Relaxed point defects in InFePd6 (P4/mmm)

Each is one defect in a periodic cell, named by the atoms that it adds and removes. Nearby atoms may have rearranged, and its site needn't be the most stable one. Unless it was free, the lattice is the bulk crystal's, which may come from another functional.

One Fe vacancy (Fe7In8Pd48, net moment 32.6 μB), relaxed in r2SCAN:
63
Lattice="0 -7.8964 7.7926 -7.8964 0 7.7926 -15.7928 -15.7928 15.5853" pbc="T T T"
Fe -3.948 -3.948 3.896
Pd -1.983 -1.983 3.896
Pd -1.973 -3.95 5.754
Pd -3.95 -1.973 5.754
In -3.948 -7.896 7.793
Pd -5.926 -5.926 7.789
In -7.896 -3.948 7.793
In -3.948 -3.948 7.793
Pd -7.896 -9.867 9.836
Pd -3.95 -9.87 9.832
Pd -9.867 -7.896 9.836
Pd -5.926 -7.896 9.836
Pd -7.896 -5.926 9.836
Pd -9.87 -3.95 9.832
Fe -11.845 -11.845 11.689
Pd -9.872 -9.872 11.689
Pd -5.921 -9.872 11.689
Fe -7.896 -7.896 11.689
Pd -9.872 -5.921 11.689
Pd -9.87 -11.842 13.546
Pd -5.923 -11.842 13.546
Pd -11.842 -9.87 13.546
Pd -7.896 -9.867 13.542
Pd -9.867 -7.896 13.542
Pd -5.926 -7.896 13.542
Pd -11.842 -5.923 13.546
Pd -7.896 -5.926 13.542
In -15.793 -15.793 15.612
In -11.845 -15.793 15.585
Pd -13.822 -13.822 15.589
Pd -9.867 -13.822 15.582
In -15.793 -11.845 15.585
In -11.845 -11.845 15.585
Pd -13.822 -9.867 15.582
Pd -9.867 -9.867 15.589
Pd -15.793 -17.778 17.631
Pd -11.842 -17.766 17.624
Pd -17.778 -15.793 17.631
Pd -13.807 -15.793 17.631
Pd -15.793 -13.807 17.631
Pd -11.842 -13.82 17.624
Pd -17.766 -11.842 17.624
Pd -13.82 -11.842 17.624
Fe -15.793 -19.733 19.482
Pd -13.809 -17.776 19.482
Fe -19.733 -15.793 19.482
Fe -11.853 -15.793 19.482
Pd -17.776 -13.809 19.482
Pd -13.809 -13.809 19.482
Fe -15.793 -11.853 19.482
Pd -13.82 -19.743 21.339
Pd -15.793 -17.778 21.332
Pd -17.778 -15.793 21.332
Pd -13.807 -15.793 21.332
Pd -19.743 -13.82 21.339
Pd -15.793 -13.807 21.332
Pd -17.763 -21.719 23.381
Pd -21.719 -17.763 23.381
Pd -17.763 -17.763 23.374
In -15.793 -15.793 23.351
Pd -19.743 -21.716 25.417
Pd -21.716 -19.743 25.417
Pd -21.714 -21.714 27.274
